Relaxed surfaces of Ca6Zn23 (Fm-3m)

Miller indices refer to the conventional cell with roughly a = 12.8 Å. A slab's termination, or an adsorbate's site, needn't be the most stable one. Unless it was free, the lattice is the bulk crystal's, which may come from another functional.

A (331) slab (24 Ca and 92 Zn atoms, net moment 1.5 μB), relaxed in r2SCAN+rVV10 with the first 43 atoms held:
116
Lattice="8.93 0 0 4.465 19.4624 0 0 0 26.5803" pbc="T T F"
Zn 4.465 12.501 11.11
Zn 3.121 6.047 11.251
Zn 5.809 6.047 11.251
Ca 8.93 5.624 11.35
Zn 8.93 19.055 11.391
Zn 2.201 3.564 11.836
Zn 6.729 3.564 11.836
Zn 8.93 13.331 11.795
Ca 6.333 14.937 11.824
Ca 11.527 14.937 11.824
Zn 4.465 2.049 12.193
Zn 8.93 2.049 12.193
Zn 6.697 11.78 12.193
Zn 11.162 11.78 12.193
Zn 2.201 0.534 12.55
Zn 6.729 0.534 12.55
Ca 7.062 8.623 12.562
Ca 10.798 8.623 12.562
Zn 4.465 10.229 12.59
Zn 4.465 4.505 12.995
Ca 4.465 17.936 13.036
Zn 7.586 17.513 13.135
Zn 10.274 17.513 13.135
Zn 4.465 7.199 13.305
Zn 8.93 11.059 13.276
Zn 2.232 5.634 13.642
Zn 6.697 5.634 13.642
Zn 8.93 15.365 13.642
Zn 4.465 0.209 14.007
Zn 8.93 4.069 13.978
Zn 7.586 13.217 14.148
Zn 10.274 13.217 14.148
Ca 4.465 12.794 14.247
Zn 8.93 6.763 14.288
Zn 8.93 1.039 14.693
Ca 2.597 2.645 14.721
Ca 6.333 2.645 14.721
Zn 6.666 10.734 14.733
Zn 11.194 10.734 14.733
Zn 4.465 9.219 15.09
Zn 8.93 9.219 15.09
Zn 6.697 18.95 15.09
Zn 11.162 18.95 15.09
Zn 8.932 12.368 7.82
Zn 6.726 10.948 7.966
Zn 11.137 10.949 7.966
Zn 8.93 0.889 8.116
Zn 4.465 9.604 8.13
Ca 8.93 17.727 8.291
Zn 5.844 18.282 8.295
Zn 12.014 18.284 8.297
Zn 8.931 5.335 8.362
Zn 4.467 12.127 8.503
Ca 2.05 7.758 8.595
Ca 6.881 7.759 8.594
Zn 6.733 13.353 8.864
Zn 11.129 13.351 8.869
Zn 4.466 5.95 8.958
Zn 6.646 15.921 8.965
Zn 11.215 15.92 8.966
Zn 2.202 4.645 9.317
Zn 6.728 4.645 9.316
Zn 4.466 14.487 9.296
Zn 8.931 14.539 9.473
Ca 2.573 1.501 9.584
Ca 6.355 1.502 9.583
Zn 8.93 3.059 9.61
Zn 4.464 16.86 10.092
Ca 8.93 10.826 10.15
Zn 4.466 3.821 10.345
Zn 3.113 10.334 10.281
Zn 5.816 10.334 10.281
Zn 8.93 0.033 10.56
Zn 4.466 8.175 10.683
Zn 6.698 17.979 10.763
Zn 11.162 17.98 10.763
Zn 8.928 16.445 11.126
Ca 6.361 15.805 15.407
Ca 11.501 15.804 15.406
Zn 8.932 17.427 15.414
Zn 2.271 7.752 15.471
Zn 6.657 7.751 15.471
Ca 4.465 5.575 15.939
Zn 1.337 5.193 16.02
Zn 7.594 5.194 16.021
Zn 8.931 11.629 16.008
Zn 4.465 18.205 16.013
Zn 8.932 14.316 16.158
Zn 6.704 12.783 16.501
Zn 11.158 12.781 16.501
Zn 8.929 2.997 16.562
Zn 8.931 7.469 16.929
Zn 4.464 11.21 16.938
Zn 4.466 14.032 17.12
Zn 1.427 0.914 17.157
Zn 7.503 0.914 17.156
Ca 4.465 0.34 17.316
Zn 4.466 8.165 17.461
Zn 8.93 16.372 17.728
Ca 6.977 9.814 17.782
Ca 10.884 9.814 17.782
Zn 6.661 17.782 17.758
Zn 11.201 17.782 17.755
Zn 2.265 6.646 17.935
Zn 6.665 6.646 17.937
Zn 4.466 16.39 17.904
Zn 6.691 15.065 18.254
Zn 11.171 15.067 18.253
Zn 8.929 5.399 18.355
Ca 2.331 3.546 18.592
Ca 6.599 3.546 18.592
Zn 4.467 18.86 18.603
Zn 4.465 5.921 18.875
Zn 3.147 12.623 18.877
Zn 5.784 12.621 18.876
Ca 8.931 13.133 18.956
